Relaxed structures: AlSb/AlAs0.1875Sb0.8125 on In0.3125Ga0.6875Sb(001)

Each layer is strained to the substrate's lattice, and an alloy is one quasirandom cell.

A superlattice of the two layers (Al48As5Sb43), relaxed in r2SCAN:
96
Lattice="8.8247 0 0 0 8.8247 0 0 0 35.9768" pbc="T T T"
Al 8.823 0.112 0.72
Al 0.028 4.297 0.687
Al 4.417 0.011 0.817
Al 4.385 4.402 0.777
Sb 6.643 4.389 2.235
Sb 2.182 0.023 2.286
Sb 6.646 0.024 2.288
Sb 2.182 4.387 2.286
Al 2.204 2.205 3.832
Al 6.622 2.218 3.814
Al 2.179 6.618 3.783
Al 6.648 6.607 3.767
Sb 4.417 2.21 5.338
Sb 8.821 2.21 5.346
Sb 4.417 6.615 5.281
Sb 8.822 6.615 5.334
Al 4.413 4.425 6.843
Al 4.415 8.812 6.838
Al 0 4.415 6.863
Al 8.823 8.822 6.858
Sb 2.211 4.417 8.377
Sb 6.615 4.417 8.377
Sb 2.211 8.821 8.377
Sb 6.615 8.82 8.376
Al 2.209 2.209 9.902
Al 6.617 2.207 9.897
Al 2.207 6.616 9.908
Al 6.618 6.618 9.903
Sb 4.417 2.21 11.427
Sb 8.822 2.21 11.43
Sb 4.416 6.615 11.428
Sb 8.821 6.615 11.429
Al 4.412 -0.001 12.942
Al 0.001 8.822 12.949
Al 4.425 4.413 12.959
Al 8.813 4.416 12.966
Sb 2.211 4.418 14.465
Sb 6.614 4.417 14.52
Sb 2.211 8.82 14.467
Sb 6.614 8.82 14.467
Al 2.208 2.21 15.975
Al 6.616 2.178 16.014
Al 2.221 6.615 15.998
Al 6.606 6.647 16.035
Sb 0.018 2.187 17.508
Sb 4.393 2.186 17.52
Sb 0.019 6.64 17.517
Sb 4.394 6.637 17.576
Al 4.416 4.383 19.044
Al 8.82 4.411 18.993
Al 0.111 0.004 19.067
Al 4.297 0.03 19.112
As 2.18 0.027 20.507
Sb 6.64 0.023 20.492
Sb 2.182 4.393 20.513
Sb 6.643 4.386 20.558
Al 2.193 6.729 21.872
Al 2.104 2.105 21.965
Al 6.627 6.652 21.996
Al 6.741 2.165 22.085
As 0.049 2.157 23.448
Sb 4.383 2.167 23.427
Sb 4.37 6.661 23.434
Sb 0.039 6.648 23.451
Al 0.03 4.297 24.81
Al 0.103 0.095 24.916
Al 4.391 4.406 24.884
Al 4.297 0.01 24.995
As 2.184 0.02 26.36
Sb 6.63 0.017 26.355
Sb 2.191 4.397 26.375
Sb 6.638 4.394 26.365
Al 2.204 2.095 27.782
Al 2.189 6.734 27.76
Al 6.616 2.182 27.899
Al 6.632 6.643 27.872
Sb 0.04 6.663 29.348
Sb 0.04 2.166 29.351
Sb 4.368 2.166 29.354
Sb 4.371 6.66 29.352
Al 0.036 4.415 30.796
Al 4.376 4.398 30.824
Al 0.107 0.001 30.927
Al 4.298 0.018 30.949
Sb 6.631 0.016 32.339
Sb 6.636 4.391 32.297
As 2.184 0.022 32.356
Sb 2.188 4.402 32.361
Al 2.196 6.733 33.729
Al 2.106 2.105 33.807
Al 6.623 6.611 33.795
Al 6.732 2.205 33.872
As 0.022 2.185 35.254
Sb 4.401 2.188 35.253
Sb 0.016 6.633 35.276
Sb 4.392 6.637 35.269
